Relaxed surfaces of Mn2BO4 (P21/c)

Miller indices refer to the conventional cell with roughly a = 3.2 Å, b = 9.4 Å, c = 9.8 Å, beta = 108.8°. A slab's termination, or an adsorbate's site, needn't be the most stable one. Unless it was free, the lattice is the bulk crystal's, which may come from another functional.

A (011) slab with H added as an adsorbate (B16HMn32O64, net moment 1 μB), relaxed in r2SCAN+U with the first 32 atoms held:
113
Lattice="6.5248 0 0 0.1527 13.3061 0 0 0 28.8662" pbc="T T F"
O 5.55 0.141 6.692
O 2.65 0.177 6.703
O 6.175 2.576 6.769
O 3.037 2.657 6.829
B 5.625 1.444 7.21
B 2.56 1.475 7.228
Mn 4.213 12.235 7.226
Mn 0.962 12.254 7.181
O 2.704 10.93 7.449
O 5.645 10.908 7.487
O 5.816 8.542 8.034
O 2.58 8.566 8.032
Mn 5.54 3.742 8.386
Mn 2.288 3.773 8.413
B 5.732 9.85 8.383
B 2.643 9.882 8.367
O 1.979 1.558 8.521
Mn 0.907 7.241 8.472
Mn 4.146 7.203 8.486
O 5.222 1.568 8.567
O 2.455 5.777 8.967
O 5.672 5.756 8.994
O 0.788 12.594 9.233
O 4.063 12.61 9.294
Mn 0.593 1.128 9.726
O 2.618 10.212 9.749
Mn 3.851 1.148 9.777
O 5.764 10.169 9.778
O 0.496 3.139 9.862
O 3.741 3.153 9.881
Mn 5.824 12.049 10.368
Mn 2.56 12.072 10.367
O 0.994 7.415 10.536
O 4.286 7.611 10.515
Mn 2.443 6.272 10.876
Mn 5.753 6.288 10.868
O 5.737 0.528 10.957
O 2.465 0.552 10.963
B 0.644 3.533 11.179
B 3.903 3.569 11.186
Mn 1.014 9.389 11.196
Mn 4.302 9.363 11.206
O 0.591 4.879 11.491
O 3.828 4.924 11.476
O 1.153 11.534 11.711
O 4.415 11.364 11.76
O 0.855 2.599 12.134
O 4.139 2.648 12.154
O 2.739 8.975 12.342
O 5.87 8.948 12.407
Mn 2.484 1.432 12.788
Mn 5.753 1.396 12.766
O 5.662 6.622 12.863
O 2.406 6.686 12.911
B 4.282 11.776 13.096
B 1.076 11.856 13.065
B 5.724 7.938 13.308
B 2.518 8.016 13.285
O 4.396 13.106 13.461
O 1.139 13.177 13.492
Mn 0.891 5.138 13.585
Mn 4.15 5.107 13.593
O 4.058 10.814 14.034
O 0.928 10.852 13.965
O 2.5 3.865 14.216
O 5.799 3.923 14.186
O 2.393 8.424 14.623
O 5.652 8.247 14.662
O 6.061 1.64 14.834
O 2.825 1.589 14.886
B 6.013 2.983 15.129
B 2.749 2.944 15.173
Mn 2.509 10.429 15.176
Mn 5.795 10.405 15.178
O 0.926 5.971 15.445
Mn 0.897 0.202 15.467
Mn 4.199 0.21 15.452
O 4.207 5.913 15.495
O 2.536 12.202 15.822
O 5.81 12.404 15.795
Mn 0.997 7.763 16.043
Mn 4.268 7.732 16.054
O 2.925 3.357 16.485
O 6.158 3.369 16.456
Mn 2.771 5.366 16.634
O 4.217 9.607 16.603
O 1.041 9.661 16.573
Mn 6.076 5.362 16.683
O 2.763 7.192 17.125
O 6.028 7.17 17.167
O 0.979 0.758 17.332
O 4.206 0.738 17.358
Mn 4.47 2.683 17.758
O 1.405 4.891 17.839
Mn 1.131 2.72 17.936
Mn 2.659 12.595 17.85
Mn 5.905 12.587 17.867
O 4.751 4.773 18.01
B 1.028 9.999 17.987
B 4.256 9.964 17.999
O 0.998 11.332 18.28
O 4.247 11.309 18.272
O 1.046 8.98 18.878
O 4.305 8.968 18.918
B 1.022 4.987 19.228
Mn 2.65 7.617 19.221
Mn 5.948 7.624 19.246
B 4.311 5.085 19.29
O 0.669 3.749 19.656
O 3.788 3.895 19.831
O 1.017 6.232 19.776
O 4.286 6.311 19.808
H 3.32 3.972 20.667

A (011) slab with H added as an adsorbate (B16HMn32O64, net moment 1 μB), relaxed in r2SCAN+U with the first 32 atoms held:
113
Lattice="6.5248 0 0 0.1527 13.3061 0 0 0 28.8662" pbc="T T F"
O 5.55 0.141 6.692
O 2.65 0.177 6.703
O 6.175 2.576 6.769
O 3.037 2.657 6.829
B 5.625 1.444 7.21
B 2.56 1.475 7.228
Mn 4.213 12.235 7.226
Mn 0.962 12.254 7.181
O 2.704 10.93 7.449
O 5.645 10.908 7.487
O 5.816 8.542 8.034
O 2.58 8.566 8.032
Mn 5.54 3.742 8.386
Mn 2.288 3.773 8.413
B 5.732 9.85 8.383
B 2.643 9.882 8.367
O 1.979 1.558 8.521
Mn 0.907 7.241 8.472
Mn 4.146 7.203 8.486
O 5.222 1.568 8.567
O 2.455 5.777 8.967
O 5.672 5.756 8.994
O 0.788 12.594 9.233
O 4.063 12.61 9.294
Mn 0.593 1.128 9.726
O 2.618 10.212 9.749
Mn 3.851 1.148 9.777
O 5.764 10.169 9.778
O 0.496 3.139 9.862
O 3.741 3.153 9.881
Mn 5.824 12.049 10.368
Mn 2.56 12.072 10.367
O 0.994 7.411 10.532
O 4.287 7.615 10.51
Mn 2.44 6.267 10.874
Mn 5.753 6.283 10.864
O 5.742 0.525 10.963
O 2.469 0.551 10.971
B 0.641 3.526 11.18
B 3.906 3.568 11.183
Mn 1.022 9.387 11.179
Mn 4.306 9.368 11.202
O 0.59 4.871 11.492
O 3.833 4.924 11.469
O 1.162 11.531 11.729
O 4.422 11.377 11.753
O 0.848 2.589 12.133
O 4.146 2.65 12.151
O 2.744 8.974 12.338
O 5.882 8.947 12.387
Mn 2.489 1.443 12.811
Mn 5.75 1.396 12.791
O 5.662 6.617 12.845
O 2.394 6.681 12.893
B 1.096 11.85 13.08
B 4.301 11.787 13.095
B 5.732 7.931 13.279
B 2.514 8.005 13.267
O 4.399 13.117 13.47
O 1.143 13.163 13.523
Mn 4.159 5.05 13.575
Mn 0.91 5.092 13.586
O 0.963 10.832 13.983
O 4.094 10.816 14.022
O 2.506 3.815 14.173
O 5.794 3.891 14.2
O 5.665 8.241 14.634
O 2.384 8.408 14.61
O 2.812 1.576 14.929
O 6.078 1.624 14.879
B 2.761 2.945 15.184
B 6.077 2.978 15.162
Mn 2.514 10.415 15.16
Mn 5.803 10.398 15.169
O 4.204 5.903 15.441
Mn 0.881 0.179 15.493
Mn 4.191 0.213 15.485
O 0.975 5.913 15.467
O 2.512 12.164 15.842
O 5.799 12.374 15.811
Mn 0.994 7.727 15.997
Mn 4.276 7.715 15.979
O 6.361 3.404 16.438
O 2.972 3.402 16.461
Mn 6.065 5.324 16.623
O 0.997 9.591 16.607
O 4.188 9.584 16.587
Mn 2.818 5.337 16.656
O 2.796 7.196 17.073
O 6.043 7.174 17.101
O 0.925 0.638 17.371
O 4.148 0.663 17.389
O 4.729 4.917 17.946
Mn 2.637 12.539 17.864
Mn 5.887 12.549 17.878
B 0.997 9.916 18.002
B 4.247 9.915 17.976
Mn 0.904 2.592 18.103
Mn 4.204 2.628 18.066
O 1.516 5.082 18.094
O 0.971 11.228 18.338
O 4.232 11.231 18.309
O 1.034 8.867 18.908
O 4.313 8.879 18.892
Mn 5.928 7.55 19.137
Mn 2.674 7.653 19.055
B 2.252 4.626 19.166
B 5.479 4.676 19.155
O 2.548 3.322 19.307
O 5.822 3.342 19.276
O 2.731 5.69 19.998
O 5.724 5.73 19.958
H 3.497 5.452 20.543

A (011) slab with H added as an adsorbate (B16HMn32O64, net moment 1 μB), relaxed in r2SCAN+U with the first 32 atoms held:
113
Lattice="6.5248 0 0 0.1527 13.3061 0 0 0 28.8662" pbc="T T F"
O 5.55 0.141 6.692
O 2.65 0.177 6.703
O 6.175 2.576 6.769
O 3.037 2.657 6.829
B 5.625 1.444 7.21
B 2.56 1.475 7.228
Mn 4.213 12.235 7.226
Mn 0.962 12.254 7.181
O 2.704 10.93 7.449
O 5.645 10.908 7.487
O 5.816 8.542 8.034
O 2.58 8.566 8.032
Mn 5.54 3.742 8.386
Mn 2.288 3.773 8.413
B 5.732 9.85 8.383
B 2.643 9.882 8.367
O 1.979 1.558 8.521
Mn 0.907 7.241 8.472
Mn 4.146 7.203 8.486
O 5.222 1.568 8.567
O 2.455 5.777 8.967
O 5.672 5.756 8.994
O 0.788 12.594 9.233
O 4.063 12.61 9.294
Mn 0.593 1.128 9.726
O 2.618 10.212 9.749
Mn 3.851 1.148 9.777
O 5.764 10.169 9.778
O 0.496 3.139 9.862
O 3.741 3.153 9.881
Mn 5.824 12.049 10.368
Mn 2.56 12.072 10.367
O 0.993 7.412 10.533
O 4.284 7.608 10.509
Mn 2.44 6.266 10.874
Mn 5.752 6.284 10.866
O 5.741 0.525 10.963
O 2.47 0.553 10.969
B 0.643 3.533 11.178
B 3.91 3.569 11.185
Mn 1.013 9.393 11.189
Mn 4.299 9.358 11.192
O 0.587 4.877 11.492
O 3.831 4.924 11.474
O 1.152 11.551 11.706
O 4.415 11.351 11.76
O 0.856 2.603 12.139
O 4.156 2.653 12.156
O 2.739 8.968 12.327
O 5.866 8.942 12.383
Mn 2.49 1.445 12.799
Mn 5.766 1.399 12.796
O 5.656 6.616 12.849
O 2.403 6.677 12.898
B 4.276 11.765 13.09
B 1.068 11.866 13.063
B 5.719 7.932 13.284
B 2.523 8.003 13.263
O 4.404 13.09 13.459
O 1.13 13.182 13.509
Mn 0.903 5.095 13.592
Mn 4.164 5.08 13.592
O 0.917 10.844 13.94
O 4.037 10.806 14.037
O 2.516 3.838 14.215
O 5.806 3.912 14.248
O 5.648 8.249 14.634
O 2.408 8.412 14.603
O 2.839 1.574 14.903
O 6.066 1.644 14.905
B 2.776 2.933 15.187
B 5.995 2.988 15.21
Mn 2.5 10.426 15.159
Mn 5.799 10.385 15.154
Mn 4.194 0.146 15.44
O 0.933 5.94 15.448
Mn 0.901 0.216 15.498
O 4.218 5.91 15.477
O 2.524 12.186 15.824
O 5.829 12.362 15.79
Mn 4.285 7.716 16.034
Mn 1.031 7.755 15.972
O 2.98 3.356 16.49
O 6.088 3.386 16.548
O 1.095 9.663 16.538
O 4.27 9.556 16.642
Mn 2.823 5.352 16.669
Mn 6.078 5.387 16.711
O 2.765 7.199 17.101
O 6.102 7.234 17.098
O 4.172 0.575 17.335
O 0.982 0.769 17.354
Mn 4.483 2.504 17.77
O 1.432 4.913 17.878
B 1.078 10.005 17.943
Mn 5.899 12.519 17.863
Mn 2.684 12.558 17.863
Mn 1.193 2.735 18.024
B 4.284 9.868 18.036
O 4.702 5.249 18.071
O 1.025 11.328 18.257
O 4.265 11.192 18.359
O 1.104 8.997 18.849
O 4.326 8.818 18.939
Mn 6.03 7.667 19.14
B 4.16 4.72 19.219
B 0.934 5.015 19.228
Mn 2.606 7.556 19.157
O 3.824 3.443 19.382
O 0.526 3.813 19.655
O 0.901 6.285 19.764
O 3.793 5.756 20.137
H 3.335 5.377 20.895

A (011) slab with H added as an adsorbate (B16HMn32O64, net moment 1 μB), relaxed in r2SCAN+U with the first 32 atoms held:
113
Lattice="6.5248 0 0 0.1527 13.3061 0 0 0 28.8662" pbc="T T F"
O 5.55 0.141 6.692
O 2.65 0.177 6.703
O 6.175 2.576 6.769
O 3.037 2.657 6.829
B 5.625 1.444 7.21
B 2.56 1.475 7.228
Mn 4.213 12.235 7.226
Mn 0.962 12.254 7.181
O 2.704 10.93 7.449
O 5.645 10.908 7.487
O 5.816 8.542 8.034
O 2.58 8.566 8.032
Mn 5.54 3.742 8.386
Mn 2.288 3.773 8.413
B 5.732 9.85 8.383
B 2.643 9.882 8.367
O 1.979 1.558 8.521
Mn 0.907 7.241 8.472
Mn 4.146 7.203 8.486
O 5.222 1.568 8.567
O 2.455 5.777 8.967
O 5.672 5.756 8.994
O 0.788 12.594 9.233
O 4.063 12.61 9.294
Mn 0.593 1.128 9.726
O 2.618 10.212 9.749
Mn 3.851 1.148 9.777
O 5.764 10.169 9.778
O 0.496 3.139 9.862
O 3.741 3.153 9.881
Mn 5.824 12.049 10.368
Mn 2.56 12.072 10.367
O 0.993 7.422 10.541
O 4.282 7.618 10.509
Mn 2.442 6.269 10.863
Mn 5.738 6.293 10.863
O 5.738 0.533 10.955
O 2.46 0.557 10.955
B 0.637 3.54 11.177
B 3.904 3.576 11.183
Mn 1.014 9.392 11.237
Mn 4.291 9.373 11.219
O 0.562 4.887 11.48
O 3.838 4.933 11.456
O 4.421 11.396 11.74
O 1.167 11.547 11.716
O 0.863 2.626 12.15
O 4.131 2.67 12.167
O 2.735 8.941 12.388
O 5.855 8.937 12.431
Mn 2.492 1.418 12.781
Mn 5.758 1.401 12.769
O 2.415 6.626 12.873
O 5.621 6.617 12.881
B 4.317 11.808 13.084
B 1.054 11.876 13.072
B 2.504 7.946 13.296
B 5.679 7.933 13.326
O 4.389 13.156 13.447
O 1.125 13.206 13.497
Mn 4.127 5.128 13.59
Mn 0.849 5.152 13.557
O 0.862 10.879 13.957
O 4.13 10.867 14.019
O 5.761 3.943 14.188
O 2.481 3.969 14.28
O 2.364 8.268 14.641
O 5.57 8.227 14.689
O 2.866 1.684 14.865
O 6.081 1.674 14.853
B 5.938 3.006 15.13
B 2.71 3.001 15.188
Mn 2.493 10.445 15.176
Mn 5.778 10.434 15.179
O 0.881 5.99 15.391
Mn 4.123 0.205 15.451
Mn 0.857 0.251 15.48
O 4.203 5.809 15.696
O 2.47 12.447 15.834
O 5.756 12.433 15.819
Mn 0.894 7.756 15.983
Mn 4.164 7.714 16.069
O 2.771 3.384 16.542
O 5.946 3.396 16.479
Mn 2.539 5.371 16.576
O 0.879 9.617 16.624
O 4.126 9.577 16.63
Mn 5.922 5.355 16.758
O 2.641 7.182 17.151
O 5.931 7.165 17.204
O 4.131 0.743 17.397
O 0.868 0.82 17.417
Mn 4.348 2.658 17.742
O 1.113 4.941 17.783
Mn 1.033 2.763 17.869
Mn 5.844 12.611 17.865
Mn 2.575 12.657 17.874
B 0.973 9.996 17.981
B 4.105 9.98 17.987
O 0.925 11.312 18.306
O 4.17 11.305 18.274
O 4.816 4.535 18.515
O 1.091 8.978 18.933
O 4.046 8.983 18.952
B 3.869 5.215 19.242
Mn 5.902 7.626 19.208
Mn 2.567 7.724 19.187
B 1.372 5.067 19.299
O 2.714 4.537 19.487
H 6.115 4.223 19.635
O 4.065 6.524 19.617
O 1.182 6.455 19.688
O 0.517 4.002 19.842

A (011) slab with H added as an adsorbate (B16HMn32O64, net moment 1 μB), relaxed in r2SCAN+U with the first 32 atoms held:
113
Lattice="6.5248 0 0 0.1527 13.3061 0 0 0 28.8662" pbc="T T F"
O 5.55 0.141 6.692
O 2.65 0.177 6.703
O 6.175 2.576 6.769
O 3.037 2.657 6.829
B 5.625 1.444 7.21
B 2.56 1.475 7.228
Mn 4.213 12.235 7.226
Mn 0.962 12.254 7.181
O 2.704 10.93 7.449
O 5.645 10.908 7.487
O 5.816 8.542 8.034
O 2.58 8.566 8.032
Mn 5.54 3.742 8.386
Mn 2.288 3.773 8.413
B 5.732 9.85 8.383
B 2.643 9.882 8.367
O 1.979 1.558 8.521
Mn 0.907 7.241 8.472
Mn 4.146 7.203 8.486
O 5.222 1.568 8.567
O 2.455 5.777 8.967
O 5.672 5.756 8.994
O 0.788 12.594 9.233
O 4.063 12.61 9.294
Mn 0.593 1.128 9.726
O 2.618 10.212 9.749
Mn 3.851 1.148 9.777
O 5.764 10.169 9.778
O 0.496 3.139 9.862
O 3.741 3.153 9.881
Mn 5.824 12.049 10.368
Mn 2.56 12.072 10.367
O 0.988 7.423 10.539
O 4.277 7.619 10.511
Mn 2.432 6.266 10.865
Mn 5.734 6.295 10.863
O 5.739 0.534 10.956
O 2.459 0.557 10.954
B 0.632 3.541 11.177
B 3.896 3.575 11.185
Mn 1.008 9.393 11.235
Mn 4.284 9.372 11.223
O 0.545 4.888 11.478
O 3.823 4.931 11.462
O 4.415 11.393 11.738
O 1.167 11.546 11.717
O 0.864 2.63 12.151
O 4.121 2.665 12.164
O 2.723 8.937 12.398
O 5.842 8.941 12.427
Mn 2.489 1.413 12.779
Mn 5.753 1.409 12.769
O 2.387 6.623 12.877
O 5.617 6.621 12.879
B 4.318 11.807 13.084
B 1.061 11.875 13.073
B 2.48 7.943 13.301
B 5.671 7.936 13.325
O 4.401 13.155 13.444
O 1.137 13.205 13.496
Mn 0.834 5.143 13.562
Mn 4.115 5.139 13.592
O 0.868 10.879 13.96
O 4.133 10.866 14.019
O 5.742 3.931 14.177
O 2.468 3.97 14.284
O 2.329 8.26 14.648
O 5.571 8.233 14.687
O 2.88 1.682 14.857
O 6.093 1.673 14.856
B 5.963 3.009 15.123
B 2.738 3.002 15.179
Mn 2.497 10.446 15.176
Mn 5.782 10.437 15.182
Mn 4.146 0.213 15.449
O 0.843 5.959 15.446
Mn 0.876 0.253 15.477
O 4.182 5.848 15.635
O 5.776 12.439 15.818
O 2.492 12.451 15.83
Mn 0.896 7.75 16.003
Mn 4.17 7.722 16.058
O 2.854 3.388 16.529
O 6.029 3.409 16.467
Mn 2.583 5.371 16.579
O 0.888 9.608 16.634
O 4.134 9.591 16.626
Mn 5.974 5.356 16.776
O 2.673 7.184 17.16
O 5.96 7.166 17.214
O 0.899 0.826 17.416
O 4.166 0.763 17.395
Mn 4.42 2.676 17.731
O 1.232 4.903 17.837
Mn 1.106 2.764 17.852
Mn 5.876 12.621 17.864
Mn 2.607 12.668 17.87
B 1.006 9.997 17.986
B 4.137 9.999 17.982
O 0.958 11.315 18.301
O 4.204 11.325 18.267
O 4.908 4.595 18.442
O 1.148 8.984 18.942
O 4.097 9.01 18.953
B 3.979 5.251 19.23
Mn 5.995 7.633 19.218
Mn 2.647 7.738 19.19
B 1.496 5.06 19.327
O 2.854 4.548 19.524
O 4.171 6.554 19.611
H 6.243 4.243 19.738
O 1.291 6.457 19.7
O 0.641 4.012 19.911
